Relaxed point defects in Ba3Ho2O6 (I4/mmm)

Each is one defect in a periodic cell, named by the atoms that it adds and removes. Nearby atoms may have rearranged, and its site needn't be the most stable one. Unless it was free, the lattice is the bulk crystal's, which may come from another functional.

Zr in place of one Ho atom (Ba15Ho9O30Zr, atomic moments summing to 0.4 μB), relaxed in HSE06:
55
Lattice="8.7069 -4.3534 0 -4.3534 -8.7069 0 -2.1767 -2.1767 -10.7203" pbc="T T T"
Ba 2.223 -10.847 -10.699
Ba 2.224 -6.572 -10.696
Ba 6.499 -6.574 -10.705
Ba -2.213 -6.5 -10.698
O 2.191 -13.069 -8.954
O -4.348 -10.912 -9.023
O 0.013 -10.87 -8.977
O -2.189 -8.706 -8.997
O 2.205 -4.365 -8.953
O 2.153 -8.702 -8.867
O 0.006 -6.533 -8.924
O 4.371 -6.501 -8.894
O -2.144 -4.363 -8.889
O 4.352 -10.917 -8.821
Ho 4.362 -8.702 -8.625
Ho 0.027 -13.039 -8.544
Ho -4.354 -8.754 -8.546
Ho -0.024 -8.703 -8.538
Ho 0.029 -4.36 -8.546
Ba -2.177 -10.888 -6.789
Ba 2.197 -10.855 -6.837
Ba 2.231 -6.559 -6.834
Ba 6.513 -6.574 -6.811
Ba -2.199 -6.504 -6.837
O -4.324 -8.857 -6.462
O -0.059 -8.743 -6.452
O 4.375 -8.636 -6.487
O -0.003 -4.299 -6.462
O 4.405 -4.329 -6.459
O 2.272 -10.834 -4.262
O -2.265 -6.551 -4.263
O 2.132 -6.469 -4.26
O -2.118 -10.981 -4.24
O 6.522 -6.561 -4.164
Ba -4.341 -8.711 -3.918
Ba 0.002 -8.713 -3.906
Ba 4.359 -8.725 -3.934
Ba 0.024 -4.364 -3.917
Ba 4.351 -4.349 -3.912
Ho 2.206 -10.883 -2.187
Ho -2.19 -6.535 -2.187
Ho 2.179 -6.523 -2.185
Zr 6.532 -6.541 -2.174
Ho 2.188 -2.201 -2.17
O 6.549 -4.446 -1.956
O -2.183 -8.723 -1.853
O 4.442 -6.522 -1.933
O -2.181 -4.275 -1.921
O -0.08 -2.192 -1.941
O 0.024 -10.907 -1.82
O 2.201 -8.7 -1.824
O -0.008 -6.519 -1.831
O 4.36 -10.888 -1.72
O 2.181 -4.362 -1.719
Ba 0.011 -8.713 -0.002

Zr in place of one Ho atom (Ba15Ho9O30Zr, charge -1), loosely relaxed in HSE06:
55
Lattice="8.7069 -4.3534 0 -4.3534 -8.7069 0 -2.1767 -2.1767 -10.7203" pbc="T T T"
Ba 2.198 -10.868 -10.704
Ba 2.191 -6.551 -10.703
Ba -2.196 -6.513 -10.703
Ba 6.517 -6.548 -10.707
O -4.346 -10.891 -8.964
O 2.187 -13.064 -8.914
O 0.007 -10.884 -8.894
O -2.177 -8.703 -8.93
O 2.172 -8.707 -8.869
O 0.002 -6.53 -8.851
O 4.359 -6.519 -8.917
O -2.165 -4.359 -8.902
O 2.187 -4.358 -8.894
O 4.354 -10.892 -8.799
Ho 0.013 -13.06 -8.562
Ho -4.352 -8.728 -8.565
Ho 4.36 -8.695 -8.591
Ho 0.009 -4.347 -8.566
Ho -0.008 -8.707 -8.548
Ba -2.201 -10.867 -6.816
Ba 2.155 -10.883 -6.847
Ba -2.167 -6.508 -6.846
Ba 2.213 -6.545 -6.84
Ba 6.528 -6.543 -6.821
O -4.324 -8.839 -6.46
O 4.376 -8.608 -6.472
O 4.41 -4.395 -6.459
O -0.044 -4.277 -6.462
O -0.021 -8.745 -6.441
O -2.133 -10.983 -4.258
O 2.253 -10.859 -4.273
O -2.271 -6.512 -4.272
O 2.137 -6.456 -4.268
O 6.502 -6.562 -4.194
Ba 4.343 -8.759 -3.935
Ba -4.323 -8.657 -3.923
Ba 0.007 -8.716 -3.895
Ba 0.056 -4.376 -3.925
Ba 4.301 -4.333 -3.923
Ho 2.187 -10.895 -2.177
Ho -2.182 -6.515 -2.174
Ho 2.185 -6.529 -2.172
Zr 6.527 -6.535 -2.226
Ho 2.173 -2.187 -2.166
O 6.535 -4.458 -1.962
O -0.101 -2.178 -1.953
O 0.002 -10.898 -1.855
O -2.186 -8.702 -1.92
O 2.193 -8.713 -1.878
O 0 -6.519 -1.866
O 4.453 -6.524 -1.926
O -2.181 -4.251 -1.92
O 4.353 -10.887 -1.798
O 2.171 -4.357 -1.809
Ba 0.009 -8.706 0

Bi in place of one Ba atom (Ba14BiHo10O30, charge +3), loosely relaxed in r2SCAN:
55
Lattice="8.7069 -4.3534 0 -4.3534 -8.7069 0 -2.1767 -2.1767 -10.7203" pbc="T T T"
Ba 2.139 -6.511 -10.637
O 2.085 -13.538 -9.698
O -4.561 -10.969 -9.376
O -2.302 -3.989 -9.315
O 0.101 -10.946 -9.157
O 4.296 -10.973 -9.108
O 2.174 -8.69 -8.999
O -0.135 -6.529 -8.877
O -2.244 -8.875 -8.758
Ho -4.398 -8.775 -8.711
O 2.119 -4.306 -8.742
Ho -0.021 -13.125 -8.614
Ho 0.005 -8.79 -8.586
Ho -0.062 -4.36 -8.584
Ho 4.298 -8.735 -8.522
O 4.192 -6.565 -8.342
Ba -2.03 -10.892 -6.757
Ba 2.048 -6.555 -6.836
Ba 2.183 -10.907 -6.692
O -4.702 -8.804 -6.657
Ba -2.196 -6.591 -6.75
Ba 6.477 -6.506 -6.682
O 0.147 -12.765 -6.561
O 4.477 -9.098 -6.451
O 0.123 -8.92 -6.511
O -0.366 -4.269 -6.536
O -1.862 -6.884 -4.253
O -2.33 -10.854 -4.168
O 2.127 -6.397 -4.247
O 2.043 -11.168 -4.122
O 6.59 -6.08 -4.087
Ba 0.128 -8.706 -3.952
Ba -4.352 -8.626 -4.046
Ba 0.08 -4.365 -3.993
Ba 4.396 -4.284 -3.996
Ba 4.387 -8.589 -3.887
O 4.43 -10.666 -2.263
Ho -2.126 -6.488 -2.224
Ho 2.201 -6.468 -2.154
Ho 2.281 -10.864 -2.073
O -2.008 -4.248 -2.087
Ho 2.21 -2.157 -2.091
O 2.237 -8.681 -1.957
Ho 6.602 -6.433 -2.045
O 0.016 -10.86 -1.696
O 4.44 -6.369 -1.738
O 2.129 -4.277 -1.723
O 0.037 -6.567 -1.635
O -2.544 -8.599 -1.419
O 0.077 -1.961 -1.348
O 6.993 -4.252 -0.988
Ba 4.367 -8.673 -0.098
Ba 0.059 -8.704 -0.006
Ba -0.005 -4.397 -0.004
Bi 0.201 -0.192 0

Bi in place of one Ba atom (Ba14BiHo10O30, charge +1), loosely relaxed in r2SCAN:
55
Lattice="8.7069 -4.3534 0 -4.3534 -8.7069 0 -2.1767 -2.1767 -10.7203" pbc="T T T"
Bi 6.545 -6.515 -10.331
O 4.545 -6.513 -9.273
O 2.21 -13.255 -9.229
O -4.529 -10.89 -9.249
O -2.189 -4.153 -9.23
O -2.208 -8.777 -8.911
O 2.188 -8.633 -8.862
O -0.082 -6.495 -8.873
O 0.088 -10.907 -8.791
O 2.195 -4.357 -8.656
Ho 0.024 -13.064 -8.554
O 4.354 -10.888 -8.61
Ho -0.018 -8.695 -8.554
Ho 4.338 -8.702 -8.573
Ho 0.011 -4.35 -8.581
Ho -4.337 -8.717 -8.52
Ba 2.149 -6.587 -6.76
Ba -2.182 -10.85 -6.731
Ba 2.121 -10.867 -6.748
Ba -2.107 -6.548 -6.733
Ba 6.546 -6.554 -6.615
O -0.075 -8.585 -6.475
O 4.339 -8.404 -6.523
O 4.723 -4.44 -6.509
O -0.214 -4.258 -6.52
O -4.329 -9.012 -6.446
O -1.83 -11.064 -4.245
O 1.992 -10.654 -4.235
O 6.362 -6.848 -4.153
O 2.152 -6.473 -4.232
O -2.126 -6.246 -4.213
Ba 0.017 -8.722 -3.89
Ba 4.352 -8.702 -3.93
Ba -0.051 -4.379 -3.922
Ba 4.362 -4.388 -3.938
Ba -4.358 -8.717 -3.71
Ho 2.151 -10.867 -2.153
Ho 2.222 -2.211 -2.173
Ho 6.516 -6.569 -2.1
Ho -2.191 -6.508 -2.131
Ho 2.167 -6.52 -2.137
O 6.463 -4.367 -2.081
O 0.02 -2.231 -2.073
O -2.125 -8.711 -2.038
O 4.328 -10.864 -1.926
O 2.155 -8.688 -1.656
O -0.001 -6.515 -1.695
O 4.33 -6.549 -1.658
O 2.188 -4.368 -1.639
O 0.005 -10.882 -1.532
O -2.182 -4.366 -1.493
Ba -0.009 -8.678 -0.036
Ba 4.321 -8.712 -0.022
Ba 0.021 -4.36 -0.02
Ba 4.353 -4.376 -0.032

Bi in place of one Ba atom (Ba14BiHo10O30, charge +2, atomic moments summing to 0.8 μB), loosely relaxed in r2SCAN:
55
Lattice="8.7069 -4.3534 0 -4.3534 -8.7069 0 -2.1767 -2.1767 -10.7203" pbc="T T T"
Ba -2.143 -10.877 -10.717
Ba 2.137 -6.505 -10.667
O 2.114 -13.365 -9.509
O -2.255 -4.096 -9.271
O -4.505 -10.926 -9.246
O 0.076 -10.908 -9.143
O 4.315 -10.935 -9.117
O 2.19 -8.666 -8.987
O -0.11 -6.52 -8.867
O -2.22 -8.831 -8.756
O 2.139 -4.325 -8.763
Ho -4.397 -8.74 -8.683
Ho 0.002 -13.094 -8.605
Ho 0.011 -8.759 -8.575
Ho -0.057 -4.337 -8.577
Ho 4.329 -8.729 -8.52
O 4.252 -6.55 -8.329
Ba 2.073 -6.54 -6.858
Ba -2.046 -10.876 -6.775
Ba -2.197 -6.585 -6.757
Ba 2.193 -10.879 -6.686
Ba 6.526 -6.489 -6.704
O -4.681 -8.744 -6.615
O 0.121 -12.702 -6.55
O 0.136 -8.913 -6.5
O -0.341 -4.268 -6.518
O 4.484 -9.109 -6.447
O -1.864 -6.871 -4.251
O 2.084 -6.402 -4.26
O -2.332 -10.86 -4.197
O 2.038 -11.17 -4.131
O 6.556 -6.086 -4.112
Ba -4.357 -8.643 -4.023
Ba 0.079 -4.355 -3.976
Ba 4.372 -4.282 -4.001
Ba 0.108 -8.703 -3.943
Ba 4.381 -8.625 -3.864
O 4.417 -10.717 -2.219
Ho -2.125 -6.518 -2.211
Ho 2.192 -6.47 -2.169
Ho 2.246 -10.874 -2.075
Ho 6.583 -6.434 -2.056
O -2.046 -4.274 -2.1
Ho 2.191 -2.15 -2.114
O 2.234 -8.68 -1.96
O 4.408 -6.404 -1.751
O 0.003 -10.848 -1.716
O 2.141 -4.287 -1.716
O 0.037 -6.559 -1.64
O -2.42 -8.645 -1.456
O 0.049 -2.008 -1.464
O 6.819 -4.268 -1.132
Ba 4.364 -8.674 -0.063
Ba -0.01 -4.375 -0.009
Bi 0.184 -0.169 0

Bi in place of one Ba atom (Ba14BiHo10O30, charge +3), loosely relaxed in HSE06:
55
Lattice="8.7069 -4.3534 0 -4.3534 -8.7069 0 -2.1767 -2.1767 -10.7203" pbc="T T T"
Ba 2.139 -6.513 -10.64
O 2.083 -13.567 -9.686
O -4.563 -10.97 -9.379
O -2.309 -3.967 -9.318
O 4.295 -10.976 -9.111
O 0.097 -10.942 -9.143
O 2.171 -8.679 -8.991
O -0.153 -6.522 -8.869
O -2.242 -8.888 -8.752
Ho -4.392 -8.774 -8.713
O 2.119 -4.305 -8.735
Ho -0.029 -13.129 -8.613
Ho 0.006 -8.787 -8.574
Ho -0.06 -4.349 -8.583
Ho 4.297 -8.734 -8.513
O 4.176 -6.566 -8.318
Ba 2.048 -6.55 -6.846
Ba -2.011 -10.896 -6.737
Ba 2.191 -10.896 -6.657
O -4.718 -8.804 -6.667
Ba -2.205 -6.593 -6.73
Ba 6.487 -6.503 -6.66
O 0.177 -12.75 -6.572
O 4.498 -9.106 -6.456
O 0.122 -8.928 -6.508
O -0.358 -4.248 -6.54
O 2.122 -6.389 -4.254
O -2.335 -10.857 -4.168
O -1.857 -6.914 -4.249
O 2.041 -11.195 -4.107
Ba -4.349 -8.63 -4.072
O 6.604 -6.073 -4.076
Ba 0.126 -8.708 -3.96
Ba 0.086 -4.363 -4.018
Ba 4.393 -4.293 -4.023
Ba 4.383 -8.59 -3.889
O 4.424 -10.64 -2.283
Ho -2.134 -6.493 -2.231
Ho 2.201 -6.462 -2.172
Ho 2.282 -10.852 -2.071
O -1.995 -4.255 -2.11
Ho 2.206 -2.164 -2.097
O 2.242 -8.675 -1.951
Ho 6.608 -6.45 -2.042
O 0.01 -10.853 -1.695
O 0.035 -6.571 -1.652
O 4.445 -6.368 -1.736
O 2.118 -4.279 -1.727
O -2.571 -8.59 -1.413
O 0.083 -1.965 -1.344
O 7.018 -4.254 -1.006
Ba 4.366 -8.672 -0.077
Ba 0.054 -8.704 -0.005
Ba -0.018 -4.398 -0.018
Bi 0.2 -0.195 0

Bi in place of one Ba atom (Ba14BiHo10O30, charge +2, atomic moments summing to 0.8 μB), relaxed in HSE06:
55
Lattice="8.7069 -4.3534 0 -4.3534 -8.7069 0 -2.1767 -2.1767 -10.7203" pbc="T T T"
Ba -2.145 -10.879 -10.717
Ba 2.139 -6.513 -10.674
O 2.105 -13.38 -9.518
O -4.51 -10.928 -9.25
O -2.261 -4.079 -9.289
O 0.069 -10.911 -9.135
O 4.312 -10.939 -9.115
O 2.19 -8.665 -8.977
O -0.117 -6.52 -8.864
O -2.223 -8.83 -8.757
O 2.132 -4.328 -8.771
Ho -4.401 -8.745 -8.68
Ho -0.007 -13.097 -8.595
Ho 0.012 -8.763 -8.565
Ho -0.061 -4.334 -8.576
Ho 4.326 -8.73 -8.508
O 4.247 -6.552 -8.325
Ba 2.08 -6.535 -6.86
Ba -2.029 -10.879 -6.77
Ba 2.185 -10.879 -6.671
Ba -2.203 -6.581 -6.745
Ba 6.527 -6.486 -6.703
O -4.681 -8.745 -6.621
O 0.129 -12.713 -6.549
O 0.138 -8.897 -6.496
O -0.33 -4.255 -6.521
O 4.486 -9.098 -6.441
O 2.107 -6.396 -4.266
O -2.32 -10.854 -4.194
O -1.872 -6.885 -4.247
O 2.045 -11.164 -4.129
O 6.56 -6.098 -4.112
Ba 0.119 -8.696 -3.952
Ba -4.366 -8.644 -4.029
Ba 0.079 -4.359 -3.984
Ba 4.391 -4.281 -4.014
Ba 4.379 -8.632 -3.859
O 4.417 -10.711 -2.212
Ho -2.128 -6.52 -2.216
Ho 2.194 -6.471 -2.181
Ho 2.247 -10.872 -2.08
Ho 6.585 -6.437 -2.064
O -2.046 -4.277 -2.1
Ho 2.185 -2.156 -2.116
O 2.235 -8.679 -1.955
O 4.411 -6.407 -1.756
O -0.001 -10.846 -1.722
O 2.141 -4.291 -1.726
O 0.036 -6.561 -1.647
O 0.049 -2 -1.461
O -2.433 -8.645 -1.44
O 6.831 -4.269 -1.123
Ba 4.353 -8.673 -0.053
Ba -0.009 -4.37 -0.018
Bi 0.182 -0.164 0

Bi in place of one Ba atom (Ba14BiHo10O30, charge +1), relaxed in HSE06:
55
Lattice="8.7069 -4.3534 0 -4.3534 -8.7069 0 -2.1767 -2.1767 -10.7203" pbc="T T T"
Bi 6.546 -6.512 -10.299
O 4.547 -6.51 -9.265
O 2.211 -13.259 -9.21
O -4.532 -10.89 -9.232
O -2.191 -4.149 -9.216
O -2.208 -8.78 -8.902
O 2.186 -8.626 -8.862
O -0.085 -6.495 -8.873
O 0.087 -10.904 -8.796
O 2.193 -4.357 -8.651
O 4.353 -10.886 -8.604
Ho 4.333 -8.698 -8.562
Ho 0.009 -4.354 -8.567
Ho 0.023 -13.059 -8.545
Ho -4.333 -8.716 -8.502
Ho -0.018 -8.693 -8.542
Ba -2.175 -10.85 -6.726
Ba 2.119 -10.861 -6.748
Ba -2.103 -6.554 -6.728
Ba 2.14 -6.59 -6.749
Ba 6.539 -6.553 -6.594
O -0.07 -8.59 -6.469
O 4.343 -8.402 -6.52
O 4.712 -4.438 -6.505
O -0.216 -4.261 -6.514
O -4.333 -9.009 -6.435
O -1.837 -11.067 -4.254
O 2.016 -10.654 -4.245
O 6.368 -6.846 -4.158
O 2.145 -6.472 -4.232
O -2.133 -6.264 -4.223
Ba 0.023 -8.727 -3.889
Ba 4.363 -8.697 -3.934
Ba -0.058 -4.38 -3.919
Ba 4.358 -4.388 -3.938
Ba -4.358 -8.721 -3.685
Ho 2.156 -10.868 -2.168
Ho 2.221 -2.209 -2.188
Ho 6.52 -6.566 -2.115
Ho -2.191 -6.51 -2.146
Ho 2.168 -6.519 -2.143
O 6.452 -4.366 -2.093
O 0.022 -2.239 -2.076
O -2.115 -8.71 -2.049
O 4.33 -10.859 -1.919
O 2.155 -8.687 -1.666
O 4.332 -6.552 -1.667
O -0.002 -6.515 -1.703
O 0.008 -10.88 -1.551
O 2.189 -4.367 -1.648
O -2.182 -4.366 -1.504
Ba -0.012 -8.68 -0.056
Ba 4.354 -4.372 -0.054
Ba 4.32 -8.715 -0.042
Ba 0.023 -4.359 -0.04

W in place of one Ho atom (Ba15Ho9O30W, charge +3), loosely relaxed in r2SCAN:
55
Lattice="8.7069 -4.3534 0 -4.3534 -8.7069 0 -2.1767 -2.1767 -10.7203" pbc="T T T"
Ba -6.511 -10.867 -10.662
Ba -2.17 -10.891 -10.674
Ba 2.185 -10.904 -10.624
Ba -2.158 -6.553 -10.621
Ba 2.152 -6.514 -10.616
O -4.358 -10.891 -9.07
O 0.019 -10.89 -9.045
O -2.158 -8.718 -9.04
O 2.166 -8.692 -8.991
O 4.374 -6.51 -9.016
O -2.176 -4.355 -9.021
O 2.198 -13.073 -8.902
O 4.357 -10.894 -8.882
O 2.174 -4.362 -8.93
O -0.011 -6.535 -8.841
Ho 4.348 -8.697 -8.584
Ho 0.007 -13.048 -8.548
Ho -4.321 -8.732 -8.538
Ho -0.003 -8.726 -8.518
Ho -0.006 -4.342 -8.537
Ba 6.531 -6.533 -6.857
Ba 2.134 -10.913 -6.783
Ba 2.242 -6.566 -6.786
Ba -2.161 -6.478 -6.793
Ba -2.202 -10.857 -6.749
O -4.22 -8.909 -6.458
O 4.356 -8.52 -6.495
O -0.201 -4.252 -6.457
O 4.444 -4.33 -6.46
O 0.019 -8.864 -6.419
O 2.398 -10.958 -4.191
O -2.383 -6.439 -4.194
O 2.228 -6.314 -4.186
O 2.132 -2.426 -4.166
O 6.507 -6.534 -4.081
Ba 4.284 -8.817 -3.974
Ba -4.283 -8.601 -3.966
Ba 0.104 -4.414 -3.963
Ba 4.248 -4.296 -3.948
Ba 0.006 -8.717 -3.846
W 6.525 -6.527 -2.292
Ho 2.21 -10.884 -2.133
Ho -2.196 -6.535 -2.136
Ho 2.168 -6.51 -2.125
Ho 2.183 -2.209 -2.115
O -2.213 -8.707 -1.971
O 0.002 -10.917 -1.906
O 2.22 -8.714 -1.94
O 0.002 -6.5 -1.914
O 4.665 -6.524 -1.882
O 6.537 -4.667 -1.89
O -2.184 -4.037 -1.883
O -0.313 -2.188 -1.914
O 4.36 -10.875 -1.628
O 2.175 -4.359 -1.595

W in place of one Ho atom (Ba15Ho9O30W, charge +1), loosely relaxed in r2SCAN:
55
Lattice="8.7069 -4.3534 0 -4.3534 -8.7069 0 -2.1767 -2.1767 -10.7203" pbc="T T T"
Ba -2.17 -10.877 -10.709
Ba 2.252 -10.786 -10.714
Ba 2.231 -6.632 -10.707
Ba 6.516 -6.52 -10.654
Ba -2.187 -6.544 -10.636
O -4.354 -10.893 -9.118
O 0.038 -10.862 -9.147
O -2.176 -8.716 -8.995
O 2.182 -4.381 -9.024
O 2.19 -13.054 -8.861
O 2.155 -8.683 -8.858
O 4.372 -6.482 -8.943
O -2.143 -4.349 -8.941
O 4.363 -10.908 -8.795
O -0.023 -6.541 -8.722
Ho 0.003 -13.008 -8.583
Ho 4.367 -8.691 -8.642
Ho -4.344 -8.761 -8.519
Ho -0.026 -8.743 -8.49
Ho 0.02 -4.329 -8.538
Ba 2.154 -10.886 -6.8
Ba 2.28 -6.526 -6.846
Ba -2.215 -6.449 -6.831
Ba -2.194 -10.893 -6.7
Ba 6.488 -6.572 -6.739
O 4.427 -8.535 -6.515
O 4.275 -4.286 -6.488
O -0.136 -4.132 -6.458
O -0.035 -9.044 -6.412
O -4.246 -8.931 -6.44
O 1.955 -6.379 -4.256
O 2.423 -11.05 -4.242
O -2.223 -6.534 -4.223
O 1.961 -2.34 -4.156
O 6.099 -6.515 -4.017
Ba -4.293 -8.677 -3.937
Ba -0.013 -8.657 -3.884
Ba 4.381 -8.674 -3.923
Ba 0.047 -4.385 -3.945
Ba 4.362 -4.375 -3.915
Ho 2.225 -10.875 -2.193
Ho 2.17 -6.505 -2.179
Ho -2.189 -6.537 -2.145
W 6.579 -6.526 -2.109
Ho 2.199 -2.207 -2.117
O 0.019 -10.947 -1.967
O 2.178 -8.713 -2.006
O 4.433 -6.518 -2.029
O -2.15 -4.104 -1.97
O -2.214 -8.712 -1.913
O 6.569 -4.61 -1.933
O -0.029 -6.497 -1.755
O -0.262 -2.188 -1.744
O 4.368 -10.844 -1.641
O 2.144 -4.348 -1.606

W in place of one Ho atom (Ba15Ho9O30W, charge -1, atomic moments summing to 1.7 μB), loosely relaxed in r2SCAN:
55
Lattice="8.7069 -4.3534 0 -4.3534 -8.7069 0 -2.1767 -2.1767 -10.7203" pbc="T T T"
Ba 2.194 -10.863 -10.686
Ba 2.199 -6.56 -10.686
Ba -2.192 -6.515 -10.681
Ba 6.512 -6.548 -10.7
O -4.353 -10.907 -9.077
O -0.005 -10.857 -9.088
O -2.182 -8.716 -9.083
O 2.198 -4.355 -9.112
O 4.349 -10.933 -8.87
O 2.121 -8.698 -8.866
O -2.131 -4.374 -8.856
O 2.182 -13.057 -8.821
Ho 4.345 -8.707 -8.789
O 0 -6.545 -8.821
O 4.358 -6.48 -8.845
Ho -0.006 -13 -8.562
Ho -4.33 -8.751 -8.561
Ho 0.052 -4.363 -8.565
Ho -0.042 -8.723 -8.507
Ba 6.505 -6.607 -6.944
Ba 2.274 -10.781 -6.807
Ba -2.308 -6.471 -6.827
Ba 2.275 -6.538 -6.831
Ba -2.173 -10.924 -6.715
O 4.331 -8.753 -6.572
O -4.161 -8.734 -6.481
O 4.135 -4.276 -6.484
O 0.113 -4.209 -6.486
O -0.029 -8.91 -6.41
O 6.477 -6.521 -4.442
O 2.254 -11.107 -4.259
O 2.365 -6.561 -4.269
O -2.2 -6.271 -4.268
O -2.421 -10.913 -4.21
Ba 4.531 -8.499 -3.976
Ba -4.524 -8.924 -3.944
Ba -0.002 -8.711 -3.865
Ba 4.548 -4.512 -3.947
Ba -0.174 -4.185 -3.931
Ho 2.227 -10.893 -2.197
Ho -2.213 -6.515 -2.206
Ho 2.186 -6.507 -2.206
Ho 2.172 -2.21 -2.164
O 0.014 -10.899 -1.961
O -2.191 -8.702 -1.929
O 2.192 -8.708 -1.912
O -0.007 -6.508 -1.924
O 4.499 -6.524 -1.848
O 6.535 -4.505 -1.837
O -2.18 -4.2 -1.837
O -0.15 -2.183 -1.822
O 4.361 -10.886 -1.651
W 6.527 -6.532 -1.685
O 2.184 -4.363 -1.674
Ba 0.006 -8.704 -0.019

W in place of one Ho atom (Ba15Ho9O30W, charge -3, atomic moments summing to 1.5 μB), loosely relaxed in r2SCAN:
55
Lattice="8.7069 -4.3534 0 -4.3534 -8.7069 0 -2.1767 -2.1767 -10.7203" pbc="T T T"
Ba -2.196 -10.892 -10.716
Ba 2.183 -10.884 -10.682
Ba -2.14 -6.527 -10.681
Ba 2.132 -6.54 -10.681
Ba -2.132 -2.197 -10.692
O 0.001 -10.896 -9.024
O -2.157 -8.714 -8.994
O 2.2 -4.358 -8.996
O -4.342 -10.864 -8.911
O 4.361 -10.888 -8.844
O 2.145 -8.699 -8.803
Ho 4.341 -8.701 -8.759
O 4.364 -6.503 -8.784
O -2.161 -4.377 -8.764
O 2.187 -13.039 -8.737
O 0.001 -6.56 -8.685
Ho -4.311 -8.696 -8.563
Ho 0.036 -4.361 -8.603
Ho -0.008 -13.032 -8.545
Ho -0.021 -8.751 -8.511
Ba 6.551 -6.608 -6.944
Ba 2.275 -10.806 -6.789
Ba 2.252 -6.54 -6.83
Ba -2.281 -6.446 -6.807
Ba -2.199 -10.94 -6.734
O 4.31 -8.773 -6.538
O -4.154 -8.602 -6.452
O 0.096 -4.185 -6.467
O 0.01 -8.965 -6.392
O 4.09 -4.3 -6.449
O 6.449 -6.489 -4.465
O 2.201 -11.211 -4.257
O 2.361 -6.66 -4.271
O -2.158 -6.149 -4.259
O -2.504 -10.872 -4.233
Ba 4.549 -8.495 -3.975
Ba -4.511 -8.926 -3.936
Ba 0.015 -8.73 -3.854
Ba 4.514 -4.506 -3.928
Ba -0.126 -4.182 -3.918
Ho 2.217 -10.922 -2.176
Ho -2.19 -6.498 -2.176
Ho 2.195 -6.542 -2.177
Ho 2.17 -2.203 -2.131
O 0.002 -10.91 -2.033
O -2.173 -8.665 -2.031
O 0.02 -6.518 -1.967
O 2.184 -8.762 -1.941
O 4.517 -6.532 -1.865
O 2.192 -4.383 -1.886
O 4.363 -10.898 -1.764
O 6.524 -4.57 -1.808
O -2.16 -4.12 -1.832
O -0.178 -2.176 -1.838
W 6.525 -6.525 -1.652

W in place of one Ho atom (Ba15Ho9O30W, charge -2, atomic moments summing to 1.2 μB), loosely relaxed in r2SCAN:
55
Lattice="8.7069 -4.3534 0 -4.3534 -8.7069 0 -2.1767 -2.1767 -10.7203" pbc="T T T"
Ba 2.201 -10.867 -10.687
Ba -2.155 -6.474 -10.698
Ba 2.153 -6.535 -10.689
Ba -2.142 -2.24 -10.704
O -0.007 -10.873 -9.106
O -2.175 -8.708 -9.09
O -4.339 -10.864 -8.958
O 2.229 -4.36 -9.026
O 4.352 -10.908 -8.877
O 2.099 -8.695 -8.87
O 2.206 -13.038 -8.814
Ho 4.324 -8.691 -8.803
O 4.358 -6.471 -8.834
O -2.165 -4.372 -8.762
O -0.006 -6.571 -8.745
Ho 0.045 -4.365 -8.616
Ho 0.018 -13.002 -8.534
Ho -0.055 -8.751 -8.489
Ho -4.306 -8.711 -8.529
Ba 6.534 -6.612 -6.963
Ba 2.291 -10.77 -6.783
Ba 2.26 -6.524 -6.842
Ba -2.297 -6.416 -6.829
Ba -2.207 -10.966 -6.709
O 4.278 -8.758 -6.568
O -4.139 -8.654 -6.451
O 4.151 -4.274 -6.455
O 0.108 -4.204 -6.485
O -0.016 -8.98 -6.397
O 6.453 -6.513 -4.47
O 2.268 -11.149 -4.251
O 2.385 -6.603 -4.278
O -2.2 -6.197 -4.275
O -2.471 -10.898 -4.214
Ba 4.552 -8.469 -3.983
Ba -4.511 -8.945 -3.923
Ba -0.018 -8.758 -3.852
Ba 4.543 -4.516 -3.915
Ba -0.171 -4.152 -3.921
Ho 2.246 -10.913 -2.191
Ho -2.2 -6.492 -2.219
Ho 2.181 -6.541 -2.215
Ho 2.179 -2.223 -2.119
O 0.03 -10.909 -1.998
O -2.179 -8.673 -2.011
O 2.186 -8.742 -1.91
O -0.002 -6.525 -1.946
O -0.187 -2.181 -1.857
O 4.484 -6.533 -1.816
O 6.522 -4.512 -1.799
O 2.193 -4.403 -1.792
O -2.187 -4.183 -1.815
O 4.379 -10.895 -1.644
W 6.512 -6.525 -1.641
Ba -0.038 -8.737 -0.013

W in place of one Ho atom (Ba15Ho9O30W, atomic moments summing to 1 μB), loosely relaxed in r2SCAN:
55
Lattice="8.7069 -4.3534 0 -4.3534 -8.7069 0 -2.1767 -2.1767 -10.7203" pbc="T T T"
Ba -2.225 -6.552 -10.658
Ba 6.489 -6.516 -10.667
O -4.348 -10.903 -9.131
O 0.027 -10.862 -9.149
O -2.188 -8.726 -8.99
O -2.143 -4.363 -8.963
O 2.184 -4.371 -8.994
O 2.187 -13.05 -8.891
O 2.152 -8.678 -8.864
O 4.368 -6.473 -8.893
O 4.357 -10.919 -8.784
Ho 4.369 -8.69 -8.661
O -0.024 -6.544 -8.695
Ho 0.012 -13 -8.577
Ho -4.36 -8.776 -8.533
Ho -0.029 -8.743 -8.509
Ho 0.009 -4.335 -8.545
Ba -2.233 -6.472 -6.852
Ba 2.278 -6.531 -6.867
Ba 2.175 -10.852 -6.83
Ba -2.201 -10.896 -6.7
Ba 6.475 -6.583 -6.741
O 4.435 -8.567 -6.511
O 4.299 -4.258 -6.48
O -0.135 -4.131 -6.461
O -0.043 -9.035 -6.425
O -4.285 -8.935 -6.45
O 2.395 -10.979 -4.285
O -2.192 -6.61 -4.264
O 1.992 -6.376 -4.268
O 1.933 -2.328 -4.159
O 6.175 -6.513 -4.065
Ba -4.362 -8.718 -3.921
Ba 4.418 -8.655 -3.912
Ba -0.008 -8.65 -3.899
Ba -0.014 -4.358 -3.929
Ba 4.42 -4.401 -3.91
Ho 2.23 -10.878 -2.223
Ho -2.189 -6.538 -2.181
Ho 2.175 -6.5 -2.189
W 6.576 -6.528 -2.053
O -2.149 -4.226 -2.051
Ho 2.196 -2.214 -2.12
O 0.01 -10.916 -1.984
O 2.188 -8.695 -1.99
O 4.459 -6.515 -1.974
O 6.57 -4.486 -2.011
O -2.229 -8.734 -1.886
O -0.016 -6.527 -1.775
O 4.37 -10.855 -1.699
O -0.265 -2.188 -1.73
O 2.144 -4.351 -1.596
Ba 0.012 -8.706 -0.009
Ba 4.434 -8.627 -0.024
Ba 4.446 -4.443 -0.012
